Relaxed point defects in Sr4ZrIr2O9 (P321)

Each is one defect in a periodic cell, named by the atoms that it adds and removes. Nearby atoms may have rearranged, and its site needn't be the most stable one. Unless it was free, the lattice is the bulk crystal's, which may come from another functional.

One interstitial Zr atom (Ir12O54Sr24Zr7, charge +4), loosely relaxed in r2SCAN:
97
Lattice="9.6668 0 0 4.8334 8.3717 0 0 0 16.6096" pbc="T T T"
O 5.455 4.184 0.322
O 5.763 1.392 0.425
O 3.2 2.563 0.422
Ir 9.533 5.542 0.931
O 1.546 0.099 1.314
O 13.656 6.947 1.34
Sr 6.467 6.016 1.353
O 8.844 1.304 1.545
Zr 4.83 2.742 1.757
Sr 10.999 2.681 1.962
Sr 11.411 8.037 2.047
O 8.97 7.017 2.294
O 10.943 5.275 2.411
O 8.135 4.428 2.566
Ir 4.886 8.225 2.724
O 5.173 4.435 3.006
O 5.965 1.751 3.225
O 3.366 2.497 3.292
Ir 9.47 5.606 3.785
Sr 3.211 0.075 4.138
O 0.926 1.123 4.116
Sr 8.387 2.239 4.143
Zr 6.818 4.935 4.158
Sr 12.848 5.644 4.154
O 5.749 6.792 4.153
O 13.081 8.144 4.184
Ir 4.912 2.977 4.518
O 10.666 6.71 5.002
O 9.986 4.083 5.086
O 8.08 6.115 5.298
Ir 4.949 8.266 5.577
O 6.586 3.534 5.756
O 4.466 1.545 5.901
O 3.95 4.129 6.004
Sr 1.848 2.521 6.247
Sr 6.697 0.206 6.321
Zr 9.723 5.575 6.544
O 8.967 1.38 6.757
O 1.67 0.034 6.96
Sr 6.075 5.803 6.953
O 13.656 7.101 6.988
Ir 4.954 2.909 7.371
O 10.432 4.096 7.876
O 10.699 6.903 7.872
O 8.168 5.763 7.985
Sr 7.97 3.109 8.318
Zr 0.055 0.088 8.373
Sr 3.669 0.051 8.401
Sr 3.077 5.279 8.403
O 5.891 1.571 8.695
O 3.413 2.628 8.667
O 5.561 4.301 8.832
Ir 9.783 5.584 9.217
O 8.89 1.418 9.722
O 4.18 6.998 9.694
O 1.674 0.064 9.753
Zr 4.939 2.8 10.234
Sr 10.979 2.816 10.41
Sr 11.531 8.077 10.356
Sr 6.725 5.883 10.518
O 8.817 4.335 10.557
O 11.334 5.387 10.593
O 9.161 7.018 10.573
Ir 0.049 0.022 11.052
O 3.35 2.485 11.524
O 5.889 1.554 11.591
O 5.47 4.232 11.675
Ir 9.745 5.561 11.994
Sr 3.141 0.019 12.405
O 8.171 0.001 12.423
Sr 8.131 2.688 12.444
O 0.773 1.312 12.483
Sr 3.28 5.669 12.495
O 5.599 7.077 12.452
Ir 4.844 2.73 12.915
O 8.138 5.799 13.24
O 10.215 4.058 13.319
O 10.727 6.706 13.395
Ir 14.485 8.354 13.855
O 4.192 1.267 14.311
O 3.876 3.963 14.338
O 6.37 2.912 14.351
Sr 6.075 5.503 14.383
Sr 6.601 0.288 14.486
Sr 1.767 2.438 14.544
Zr 9.636 5.507 14.679
O 8.855 1.39 15.19
O 13.643 6.963 15.152
O 6.376 8.267 15.214
Ir 4.804 2.701 15.694
O 8.024 5.718 16.08
O 10.226 4.063 16.215
O 10.547 6.736 16.252
Zr 9.588 0.003 16.536
Sr 12.658 5.227 16.497
Sr 8.414 8.353 16.5
Sr 7.845 3.033 16.587

One interstitial Ir atom (Ir13O54Sr24Zr6, charge +3), loosely relaxed in r2SCAN:
97
Lattice="9.6668 0 0 4.8334 8.3717 0 0 0 16.6096" pbc="T T T"
O 3.235 2.67 0.419
O 5.747 1.534 0.524
O 5.473 4.277 0.519
Ir 9.631 5.615 0.78
O 1.59 0.08 1.381
O 8.748 1.348 1.406
Sr 10.798 2.782 1.439
O 4.085 7.017 1.492
Zr 4.769 2.816 1.891
Sr 6.612 5.912 2.047
Sr 11.418 8.066 2.003
O 8.683 4.352 2.138
O 11.16 5.382 2.143
O 9.137 6.941 2.305
Ir 9.694 0.07 2.758
O 5.498 1.429 3.302
O 3.137 2.794 3.326
O 5.518 4.162 3.328
Ir 9.681 5.433 3.639
Sr 7.767 2.624 3.812
Sr 3.229 0.052 4.131
O 5.609 7.108 4.141
O 8.192 0.098 4.175
O 0.892 1.269 4.242
Ir 11.029 3.22 4.172
Sr 3.398 5.754 4.153
Ir 4.741 2.795 4.672
O 8.209 6.077 4.896
O 9.401 3.91 5.049
O 10.784 6.612 4.958
Ir 0.046 0.016 5.605
O 6.328 2.878 6.014
O 4.156 1.379 6.109
O 3.982 4.083 6.113
Sr 6.636 0.274 6.235
Sr 6.168 5.572 6.211
Zr 9.661 5.593 6.394
Sr 1.857 2.336 6.808
O 13.685 7.013 6.845
O 8.969 1.343 6.984
O 6.424 8.219 6.971
Ir 4.865 2.791 7.498
O 10.354 4.142 7.806
O 8.094 5.764 7.757
O 10.624 6.896 7.78
Sr 7.899 3.082 8.292
Sr 3.077 5.288 8.3
Zr 4.837 8.315 8.386
Sr 8.47 8.333 8.356
O 5.769 1.477 8.836
O 5.565 4.237 8.819
O 3.276 2.683 8.86
Ir 9.682 5.596 9.103
O 8.853 1.361 9.747
O 1.617 0.062 9.758
O 4.074 6.933 9.773
Zr 4.869 2.808 10.278
Sr 6.654 5.875 10.399
Sr 11.452 8.079 10.4
Sr 10.933 2.837 10.452
O 8.743 4.343 10.486
O 11.22 5.413 10.493
O 9.06 7.039 10.485
Ir 0.011 0.003 11.07
O 5.791 1.547 11.68
O 3.293 2.64 11.679
O 5.486 4.251 11.674
Ir 9.666 5.607 11.888
Sr 3.171 0.031 12.407
Sr 8.074 2.751 12.42
Sr 3.277 5.653 12.4
O 8.17 0.005 12.456
O 10.423 1.319 12.456
O 5.572 7.085 12.481
Ir 4.852 2.813 12.991
O 10.213 4.144 13.211
O 8.105 5.868 13.197
O 10.65 6.838 13.208
Ir 9.661 0.031 13.871
O 4.215 1.385 14.389
Sr 1.817 2.536 14.419
O 6.404 2.988 14.388
O 3.918 4.084 14.378
Sr 6.607 0.32 14.486
Sr 6.097 5.601 14.474
Zr 9.65 5.628 14.589
O 1.578 0.022 15.192
O 8.909 1.426 15.212
O 13.669 7.034 15.205
Ir 4.842 2.825 15.771
O 10.298 4.182 16.022
O 8.052 5.781 16.039
O 10.584 6.919 16.074
Sr 3.576 0.016 16.527
Sr 7.799 3.146 16.515
Zr 9.648 0.003 16.581
Sr 12.707 5.323 16.563

One interstitial Ir atom (Ir13O54Sr24Zr6, charge +1), loosely relaxed in r2SCAN:
97
Lattice="9.6668 0 0 4.8334 8.3717 0 0 0 16.6096" pbc="T T T"
O 3.218 2.711 0.427
O 5.734 1.609 0.567
O 5.457 4.316 0.551
Ir 9.646 5.691 0.701
O 1.597 0.149 1.386
O 8.76 1.41 1.41
Sr 10.798 2.859 1.513
O 4.108 7.087 1.491
Zr 4.708 2.879 1.933
O 11.237 5.52 2.009
Sr 11.428 8.148 2.041
O 8.73 4.41 2.059
Sr 6.62 5.955 2.055
O 9.063 7.065 2.154
Ir 9.715 0.143 2.774
O 5.386 1.464 3.305
O 2.995 3.062 3.329
O 5.475 4.217 3.367
Ir 9.807 5.468 3.517
Sr 7.788 2.786 3.948
O 5.663 7.151 4.123
O 8.194 0.158 4.178
Sr 3.383 5.792 4.178
Sr 8.099 8.305 4.185
O 0.943 1.322 4.297
Ir 10.882 3.405 4.292
Ir 4.647 2.834 4.678
O 8.219 5.748 4.775
O 10.701 6.706 4.898
O 9.376 3.4 5.644
Ir 4.873 8.368 5.612
O 6.272 2.828 5.975
O 4.086 1.379 6.099
O 3.957 4.082 6.163
Sr 6.186 5.535 6.188
Sr 6.621 0.229 6.25
Zr 9.716 5.371 6.251
Sr 1.778 2.275 6.815
O 4.041 6.922 6.816
O 6.428 8.131 6.967
O 8.858 1.167 7.065
Ir 4.852 2.747 7.497
O 8.162 5.64 7.655
O 10.636 6.782 7.708
O 10.462 4.097 7.942
Sr 7.952 3.053 8.222
Sr 3.07 5.241 8.294
Sr 8.492 8.25 8.309
Zr 4.839 8.223 8.399
O 5.757 1.404 8.821
O 5.605 4.182 8.812
O 3.288 2.627 8.87
Ir 9.694 5.569 9.083
O 1.64 0.025 9.745
O 8.875 1.319 9.734
O 4.076 6.874 9.806
Zr 4.885 2.769 10.261
Sr 10.936 2.818 10.417
Sr 6.682 5.844 10.41
Sr 11.456 8.059 10.413
O 8.748 4.306 10.493
O 11.225 5.42 10.497
O 9.037 7.04 10.469
Ir 4.863 8.35 11.073
O 5.456 4.251 11.644
O 5.823 1.549 11.688
O 3.305 2.605 11.66
Ir 9.66 5.607 11.87
Sr 3.162 0.029 12.394
O 10.432 1.327 12.441
Sr 8.106 2.749 12.427
Sr 3.3 5.652 12.363
O 5.6 7.078 12.507
O 13.009 8.369 12.457
Ir 4.855 2.823 12.985
O 10.248 4.161 13.199
O 8.088 5.835 13.174
O 10.611 6.89 13.161
Ir 9.674 0.052 13.88
Sr 6.61 0.356 14.439
O 4.223 1.413 14.403
Sr 1.822 2.552 14.433
O 6.405 3.023 14.394
O 3.914 4.105 14.364
Sr 6.093 5.621 14.48
Zr 9.652 5.652 14.555
O 1.591 0.071 15.211
O 8.904 1.469 15.207
O 13.696 7.069 15.226
Ir 4.838 2.866 15.785
O 10.334 4.222 16
O 8.042 5.796 15.998
O 10.58 6.991 15.99
Sr 7.793 3.179 16.537
Sr 3.59 0.064 16.558
Zr 9.659 0.063 16.595
Sr 12.716 5.376 16.563

One interstitial Ir atom (Ir13O54Sr24Zr6, charge +2, atomic moments summing to 0.9 μB), loosely relaxed in r2SCAN:
97
Lattice="9.6668 0 0 4.8334 8.3717 0 0 0 16.6096" pbc="T T T"
O 3.227 2.669 0.417
O 5.742 1.533 0.528
O 5.467 4.277 0.526
Ir 9.63 5.618 0.779
O 1.592 0.078 1.376
O 8.747 1.356 1.403
Sr 10.798 2.781 1.459
O 4.073 7.016 1.482
Zr 4.755 2.816 1.897
Sr 6.602 5.919 2.049
Sr 11.427 8.07 2.003
O 8.675 4.365 2.144
O 11.157 5.393 2.145
O 9.131 6.956 2.292
Ir 9.696 0.068 2.754
O 5.498 1.429 3.301
O 3.126 2.774 3.31
O 5.508 4.163 3.327
Ir 9.675 5.454 3.642
Sr 7.77 2.614 3.81
Sr 3.23 0.068 4.126
O 5.609 7.099 4.134
O 8.194 0.097 4.174
O 0.927 1.263 4.24
Ir 11.015 3.241 4.182
Sr 3.396 5.755 4.155
Ir 4.741 2.792 4.677
O 8.205 6.098 4.905
O 9.381 3.925 5.044
O 10.779 6.635 4.956
Ir 0.054 0.01 5.605
O 6.342 2.887 6.016
O 4.164 1.371 6.117
O 3.975 4.081 6.12
Sr 6.655 0.282 6.24
Sr 6.157 5.581 6.209
Zr 9.664 5.602 6.39
Sr 1.863 2.326 6.802
O 13.676 7.012 6.859
O 8.975 1.345 6.983
O 6.43 8.212 6.973
Ir 4.871 2.79 7.499
O 10.359 4.142 7.796
O 8.096 5.761 7.752
O 10.626 6.899 7.78
Sr 7.905 3.081 8.288
Sr 3.08 5.285 8.301
Zr 4.84 8.314 8.385
Sr 8.471 8.333 8.356
O 5.774 1.473 8.84
O 5.571 4.236 8.823
O 3.278 2.682 8.861
Ir 9.684 5.593 9.099
O 8.854 1.362 9.738
O 1.624 0.061 9.751
O 4.075 6.929 9.77
Zr 4.871 2.804 10.279
Sr 6.652 5.88 10.402
Sr 11.461 8.077 10.403
Sr 10.93 2.824 10.45
O 8.743 4.337 10.484
O 11.224 5.408 10.491
O 9.063 7.036 10.484
Ir 0.012 0.002 11.071
O 5.791 1.543 11.678
O 3.292 2.626 11.673
O 5.483 4.251 11.669
Ir 9.668 5.602 11.891
Sr 3.16 0.024 12.405
Sr 8.079 2.736 12.418
Sr 3.287 5.664 12.399
O 8.158 0.006 12.456
O 10.426 1.321 12.458
O 5.584 7.076 12.481
Ir 4.85 2.813 12.988
O 10.214 4.137 13.218
O 8.106 5.86 13.202
O 10.65 6.835 13.214
Ir 9.661 0.028 13.871
O 4.213 1.381 14.39
Sr 1.813 2.524 14.422
O 6.409 2.991 14.389
O 3.913 4.084 14.381
Sr 6.612 0.324 14.476
Sr 6.093 5.604 14.471
Zr 9.65 5.623 14.588
O 1.58 0.023 15.202
O 8.908 1.43 15.218
O 13.668 7.029 15.207
Ir 4.84 2.825 15.773
O 10.299 4.179 16.028
O 8.05 5.778 16.036
O 10.585 6.92 16.071
Sr 3.576 0.016 16.526
Sr 7.796 3.146 16.518
Zr 9.644 0.004 16.579
Sr 12.705 5.323 16.562

O in place of one Sr atom (Ir12O55Sr23Zr6, charge -2), loosely relaxed in r2SCAN:
96
Lattice="9.6668 0 0 4.8334 8.3717 0 0 0 16.6096" pbc="T T T"
Sr 3.514 0.039 0.012
Sr 3.034 5.237 0.014
Sr 7.828 3.129 0.054
O 5.733 1.514 0.552
O 3.234 2.631 0.577
O 5.477 4.246 0.602
Ir 9.724 5.52 0.798
O 1.423 0.106 1.289
O 13.625 6.979 1.332
O 8.736 1.327 1.362
Sr 10.96 2.654 2.1
Zr 4.836 2.835 2.069
Sr 11.48 8.207 2.089
O 8.794 4.267 2.188
O 11.286 5.246 2.165
O 9.481 6.854 2.316
Sr 6.79 6.059 2.371
O 8.445 7.899 2.413
Ir 14.399 8.345 2.706
O 5.97 1.72 3.392
O 5.508 4.31 3.417
O 3.281 2.92 3.47
Ir 9.801 5.363 3.665
O 10.225 1.312 4.081
Sr 3.295 5.566 4.108
O 12.917 8.3 4.147
O 5.454 7.045 4.157
Sr 8.11 2.792 4.263
Ir 4.917 2.87 4.756
O 8.17 5.401 4.93
O 10.294 3.949 5.046
O 10.809 6.539 5.027
Ir 14.423 8.363 5.546
Sr 2.052 2.214 5.775
Sr 6.551 0.24 6.128
O 4.344 1.413 6.187
O 6.424 2.99 6.192
O 3.959 4.068 6.171
Sr 6.141 5.649 6.169
Zr 9.69 5.46 6.371
O 8.755 1.345 6.912
O 13.682 6.981 6.906
O 6.364 8.352 6.904
Ir 4.872 2.821 7.585
O 8.055 5.749 7.784
O 10.562 6.885 7.792
O 10.307 4.095 7.864
Sr 3.563 0.022 8.259
Zr 9.624 0.018 8.276
Sr 7.859 3.099 8.314
Sr 12.692 5.248 8.269
O 5.758 1.5 8.925
O 3.267 2.666 8.906
O 5.506 4.277 8.947
Ir 9.635 5.599 9.13
O 1.574 0.059 9.702
O 8.83 1.392 9.73
O 13.692 6.996 9.703
Zr 4.829 2.81 10.332
Sr 10.924 2.807 10.328
Sr 6.607 5.9 10.395
Sr 11.416 8.073 10.385
O 8.702 4.337 10.542
O 11.195 5.415 10.534
O 9.01 7.06 10.528
Ir 9.647 0.014 11.033
O 5.786 1.554 11.736
O 3.245 2.589 11.714
O 5.417 4.272 11.743
Ir 9.636 5.609 11.927
O 8.114 0.008 12.425
O 10.399 1.332 12.445
O 5.565 7.065 12.447
Sr 3.104 0.023 12.456
Sr 8.091 2.711 12.47
Sr 12.914 5.681 12.494
Ir 4.805 2.805 13.049
O 10.221 4.139 13.239
O 10.623 6.841 13.248
O 8.085 5.855 13.269
Ir 9.623 0.006 13.83
O 4.171 1.363 14.438
O 6.367 2.997 14.439
O 3.863 4.063 14.434
Sr 6.561 0.329 14.531
Sr 1.758 2.496 14.51
Sr 6.085 5.591 14.565
Zr 9.651 5.6 14.643
O 13.618 6.973 15.11
O 8.831 1.417 15.151
O 6.378 8.328 15.154
Ir 4.809 2.809 15.855
O 10.286 4.094 16.019
O 8.091 5.737 16.097
O 10.6 6.874 16.073
Zr 14.4 8.36 16.556

O in place of one Sr atom (Ir12O55Sr23Zr6, charge -4), loosely relaxed in r2SCAN:
96
Lattice="9.6668 0 0 4.8334 8.3717 0 0 0 16.6096" pbc="T T T"
Sr 3.058 5.27 0.003
Zr 4.913 8.316 0.038
O 5.835 1.555 0.523
O 5.554 4.251 0.501
O 3.237 2.835 0.641
Ir 9.713 5.587 0.884
O 8.876 1.361 1.438
O 1.609 0.063 1.535
O 4.076 6.949 1.468
Zr 4.849 2.793 1.918
Sr 6.744 5.919 1.896
Sr 11.364 8.066 1.935
Sr 10.945 2.811 2.021
O 8.723 4.336 2.297
O 11.265 5.371 2.313
O 9.107 6.992 2.328
Ir 9.651 0.006 2.787
O 5.486 4.245 3.315
O 5.74 1.498 3.378
O 3.286 2.613 3.397
Ir 9.691 5.568 3.7
Sr 3.093 0.078 3.936
Sr 3.355 5.706 4.04
Sr 8.086 2.698 4.077
O 8.127 0.035 4.219
O 10.411 1.341 4.174
O 5.579 7.082 4.221
Ir 4.857 2.821 4.69
O 8.134 5.956 5.007
O 10.785 6.716 5.029
O 10.102 4.054 5.067
Ir 9.661 0.048 5.608
O 4.218 1.401 6.113
O 6.42 3.017 6.112
O 3.93 4.115 6.089
Sr 6.603 0.331 6.204
Sr 1.821 2.523 6.231
Sr 6.107 5.638 6.238
Zr 9.664 5.607 6.376
O 8.869 1.442 6.945
O 1.586 0.043 6.956
O 13.693 7.063 6.959
Ir 4.842 2.854 7.505
O 10.348 4.165 7.832
O 8.048 5.775 7.813
O 10.58 6.955 7.801
Sr 3.579 0.064 8.339
Sr 7.863 3.167 8.327
Sr 12.71 5.331 8.339
Zr 9.66 0.074 8.361
O 3.229 2.716 8.81
O 5.491 4.319 8.844
O 5.747 1.549 8.86
Ir 9.656 5.641 9.135
O 1.593 0.137 9.739
O 8.796 1.447 9.743
O 4.08 7.038 9.731
Zr 4.811 2.844 10.297
Sr 10.878 2.92 10.478
O 11.257 5.479 10.475
Sr 6.648 5.957 10.483
O 8.981 7.083 10.497
Sr 11.41 8.076 10.468
O 8.761 4.399 10.556
Ir 9.644 0.079 11.074
O 3.235 2.625 11.591
O 5.655 1.521 11.666
O 5.573 4.209 11.684
Ir 9.761 5.734 11.953
O 8.108 0.001 12.429
O 5.607 7.143 12.443
O 10.306 1.409 12.516
Sr 7.941 2.676 12.464
Sr 3.097 0.129 12.58
Sr 12.891 5.769 12.714
Ir 4.745 2.807 13.001
O 10.875 4.486 13.15
O 8.181 6.189 13.175
O 10.613 6.997 13.272
Ir 14.437 8.358 13.902
O 8.626 3.827 14.331
O 4.05 1.471 14.395
O 6.222 2.868 14.405
O 3.889 4.062 14.439
Sr 6.294 5.503 14.524
Sr 1.653 2.559 14.587
Zr 9.611 5.498 14.642
Sr 6.372 0.322 14.781
O 1.544 0.023 15.184
O 4.169 6.875 15.202
O 8.719 1.162 15.344
Ir 4.765 2.799 15.834
O 8.089 5.742 16.226
O 10.739 6.771 16.174
O 10.46 4.105 16.271
Sr 7.937 3.124 16.499

O in place of one Sr atom (Ir12O55Sr23Zr6, charge -3, atomic moments summing to 0.9 μB), loosely relaxed in r2SCAN:
96
Lattice="9.6668 0 0 4.8334 8.3717 0 0 0 16.6096" pbc="T T T"
Zr 4.929 8.314 0.044
O 5.825 1.548 0.521
O 5.551 4.251 0.507
O 3.22 2.827 0.621
Ir 9.695 5.595 0.878
O 8.872 1.354 1.457
O 4.083 6.949 1.477
O 1.614 0.065 1.553
Zr 4.833 2.787 1.915
Sr 10.947 2.772 2.049
Sr 6.683 5.914 1.968
Sr 11.406 8.108 1.95
O 8.708 4.339 2.286
O 11.229 5.388 2.264
O 9.128 6.986 2.282
Ir 9.651 0.001 2.805
O 5.469 4.237 3.318
O 5.73 1.5 3.377
O 3.276 2.622 3.399
Ir 9.679 5.566 3.669
Sr 3.104 0.083 3.967
Sr 8.073 2.68 4.103
Sr 3.342 5.702 4.069
O 8.119 0.025 4.217
O 10.414 1.336 4.184
O 5.581 7.069 4.222
Ir 4.847 2.82 4.691
O 10.109 4.073 5.035
O 8.14 5.942 4.984
O 10.756 6.717 5.004
Ir 9.656 0.038 5.604
O 4.206 1.398 6.108
O 6.412 3.007 6.106
O 3.921 4.113 6.087
Sr 6.595 0.326 6.219
Sr 1.808 2.522 6.239
Sr 6.105 5.628 6.245
Zr 9.659 5.604 6.381
O 8.873 1.436 6.938
O 1.577 0.032 6.953
O 13.685 7.059 6.958
Ir 4.838 2.85 7.501
O 10.344 4.163 7.818
O 8.047 5.767 7.803
O 10.572 6.95 7.792
Sr 3.571 0.067 8.336
Sr 7.86 3.154 8.33
Sr 12.713 5.327 8.337
Zr 9.656 0.069 8.364
O 3.229 2.714 8.809
O 5.496 4.316 8.833
O 5.743 1.543 8.851
Ir 9.653 5.635 9.13
O 1.585 0.138 9.745
O 4.084 7.035 9.747
O 8.793 1.433 9.75
Zr 4.818 2.853 10.291
Sr 10.888 2.899 10.46
O 8.757 4.387 10.543
O 11.249 5.48 10.468
Sr 6.637 5.955 10.458
O 8.983 7.074 10.49
Sr 11.417 8.095 10.463
Ir 9.647 0.08 11.092
O 3.247 2.639 11.593
O 5.685 1.554 11.663
O 5.535 4.241 11.686
Ir 9.754 5.723 11.929
O 8.116 0.012 12.453
O 10.32 1.415 12.526
Sr 7.967 2.697 12.477
O 5.616 7.143 12.455
Sr 3.104 0.127 12.561
Sr 12.918 5.753 12.645
Ir 4.753 2.817 13.005
O 10.875 4.494 13.151
O 8.181 6.175 13.171
O 10.614 7.012 13.217
Ir 14.453 8.361 13.906
O 4.067 1.474 14.39
O 6.226 2.873 14.411
O 8.668 3.838 14.395
O 3.89 4.062 14.442
Sr 6.279 5.514 14.524
Sr 1.661 2.56 14.601
Zr 9.633 5.524 14.589
Sr 6.403 0.32 14.741
O 1.563 0.005 15.194
O 4.173 6.887 15.206
O 8.749 1.173 15.356
Ir 4.766 2.799 15.829
O 10.724 6.756 16.153
O 8.128 5.769 16.273
O 10.441 4.139 16.35
Sr 7.906 3.095 16.533
Sr 3.093 5.28 16.603

O in place of one Zr atom (Ir12O55Sr24Zr5, charge -2, atomic moments summing to 1.9 μB), loosely relaxed in r2SCAN:
96
Lattice="9.6668 0 0 4.8334 8.3717 0 0 0 16.6096" pbc="T T T"
Sr 8.202 8.365 0.044
O 5.41 4.323 0.528
O 5.783 1.505 0.581
O 3.239 2.56 0.552
Ir 9.683 5.575 0.751
O 1.768 0.086 1.909
Zr 4.842 2.83 1.946
O 8.805 1.488 1.969
Sr 10.968 2.807 2.029
Sr 6.621 5.888 2.013
O 4.086 6.834 1.954
Sr 11.54 8.134 2.029
O 9.135 7.032 2.146
O 8.755 4.38 2.17
O 11.215 5.394 2.156
Ir 0.055 0.011 2.918
O 5.655 1.475 3.378
O 3.296 2.814 3.382
O 5.642 4.169 3.392
Ir 9.693 5.607 3.573
Sr 3.23 0.054 4.016
Sr 8.064 2.78 4.021
Sr 3.278 5.599 4.018
O 8.138 0.015 4.242
O 0.848 1.363 4.266
O 5.632 7.02 4.255
Ir 4.856 2.808 4.725
O 10.225 4.127 4.917
O 8.136 5.869 4.911
O 10.695 6.808 4.932
Ir 0.025 0.012 5.608
O 4.175 1.392 6.137
O 3.958 4.083 6.147
Sr 6.612 0.315 6.218
Sr 1.814 2.52 6.221
O 6.399 2.925 6.154
Sr 6.117 5.564 6.205
Zr 9.675 5.596 6.288
O 13.701 7.034 6.94
O 8.914 1.37 6.951
O 6.404 8.358 6.97
Ir 4.835 2.793 7.549
O 10.357 4.14 7.733
O 8.064 5.71 7.73
O 10.573 6.911 7.747
Sr 7.884 3.097 8.308
Sr 12.705 5.28 8.301
Sr 8.404 8.369 8.33
Zr 14.489 8.367 8.398
O 5.734 1.459 8.877
O 3.226 2.661 8.876
O 5.526 4.234 8.894
Ir 9.658 5.579 9.056
O 1.584 0.023 9.779
O 8.808 1.356 9.767
O 4.032 6.961 9.761
Zr 4.831 2.778 10.314
Sr 10.931 2.785 10.449
O 8.776 4.282 10.446
O 11.213 5.435 10.446
Sr 6.633 5.872 10.452
O 8.974 6.978 10.47
Sr 11.415 8.042 10.455
Ir 14.482 8.358 11.121
O 5.827 1.57 11.686
O 3.28 2.555 11.703
O 5.417 4.237 11.71
Ir 9.672 5.569 11.871
O 8.109 0.013 12.479
O 0.79 1.222 12.482
Sr 8.057 2.775 12.457
Sr 3.209 5.497 12.477
O 5.636 7.144 12.511
Sr 7.937 8.307 12.668
Ir 4.835 2.77 13.044
O 10.554 4.256 13.187
O 8.112 5.569 13.202
O 10.415 6.919 13.193
Ir 9.53 0.021 14.035
O 9.112 1.905 14.427
O 4.068 6.588 14.406
Sr 6.525 0.298 14.479
O 4.216 1.355 14.466
O 6.369 2.954 14.452
O 3.912 3.975 14.457
Sr 1.822 2.507 14.593
Sr 6.174 5.497 14.579
Zr 9.681 5.534 14.643
O 6.489 8.323 14.969
O 8.49 0.069 15.864
Ir 4.828 2.788 15.86
O 10.605 6.858 16.003
O 10.277 4.062 16.076
O 8.089 5.78 16.064
Sr 8.125 2.525 16.516
Sr 12.939 5.854 16.543

O in place of one Zr atom (Ir12O55Sr24Zr5, charge -4), loosely relaxed in r2SCAN:
96
Lattice="9.6668 0 0 4.8334 8.3717 0 0 0 16.6096" pbc="T T T"
Sr 8.138 2.647 0.12
O 5.841 1.506 0.545
O 3.244 2.563 0.543
O 5.425 4.276 0.533
O 9.418 0.535 0.69
Ir 9.675 5.593 0.77
Zr 4.83 2.777 1.939
O 4.03 6.698 1.903
O 1.884 0.038 1.952
Sr 10.901 2.695 2.011
Sr 6.541 5.917 1.965
Sr 11.558 8.13 2.005
O 8.692 4.448 2.168
O 11.187 5.34 2.169
O 9.16 7.03 2.161
O 8.513 1.768 2.416
Ir 9.619 0.092 2.643
O 5.464 1.357 3.378
O 3.252 2.853 3.367
O 5.635 4.124 3.373
Ir 9.687 5.599 3.583
Sr 3.197 0.01 3.994
Sr 3.281 5.602 3.982
O 0.822 1.302 4.132
O 5.6 7.056 4.084
O 12.978 8.271 4.12
Sr 7.997 3.058 4.219
Ir 4.803 2.787 4.708
O 10.213 4.125 4.946
O 8.123 5.825 4.942
O 10.712 6.769 4.953
Ir 4.843 8.36 5.475
Sr 6.632 0.318 6.122
O 4.146 1.387 6.131
Sr 1.785 2.485 6.148
O 6.367 2.922 6.143
O 3.951 4.095 6.128
Sr 6.083 5.621 6.19
Zr 9.682 5.598 6.315
O 8.906 1.401 6.829
O 13.668 7.015 6.841
O 6.429 8.339 6.84
Ir 4.821 2.797 7.528
O 10.349 4.134 7.734
O 8.065 5.723 7.744
O 10.586 6.92 7.752
Zr 9.666 0.002 8.249
Sr 3.583 0.01 8.286
Sr 7.874 3.095 8.3
Sr 12.704 5.272 8.281
O 5.739 1.469 8.84
O 5.531 4.242 8.844
O 3.221 2.672 8.851
Ir 9.668 5.585 9.079
O 8.859 1.372 9.633
O 4.042 6.979 9.619
O 6.433 8.369 9.623
Zr 4.831 2.786 10.304
Sr 10.938 2.791 10.435
Sr 6.628 5.863 10.42
Sr 11.449 8.067 10.413
O 8.768 4.298 10.465
O 11.226 5.433 10.471
O 9.018 6.994 10.483
Ir 4.84 8.354 10.963
O 5.935 1.651 11.639
O 3.31 2.385 11.644
O 5.263 4.293 11.648
Ir 9.673 5.564 11.895
O 0.775 1.316 12.347
O 5.629 7.017 12.338
O 12.965 8.333 12.346
Sr 8.134 2.722 12.645
Sr 12.917 5.663 12.64
Sr 7.963 8.322 12.642
Ir 4.838 2.77 13.008
O 10.406 4.179 13.235
O 8.109 5.602 13.234
O 10.503 6.878 13.241
Ir 4.85 8.342 13.75
O 4.351 1.319 14.427
O 6.343 3.056 14.42
O 3.832 3.921 14.431
Sr 6.774 0.214 14.601
Sr 1.654 2.378 14.623
Sr 6.101 5.688 14.62
O 8.848 1.605 14.716
Zr 9.665 5.56 14.668
O 13.531 6.812 14.769
O 6.664 8.252 14.769
Ir 4.849 2.775 15.823
O 10.302 4.086 16.083
O 8.078 5.821 16.073
O 10.657 6.856 16.055
Sr 3.154 5.454 16.595
Sr 8.197 8.371 16.595
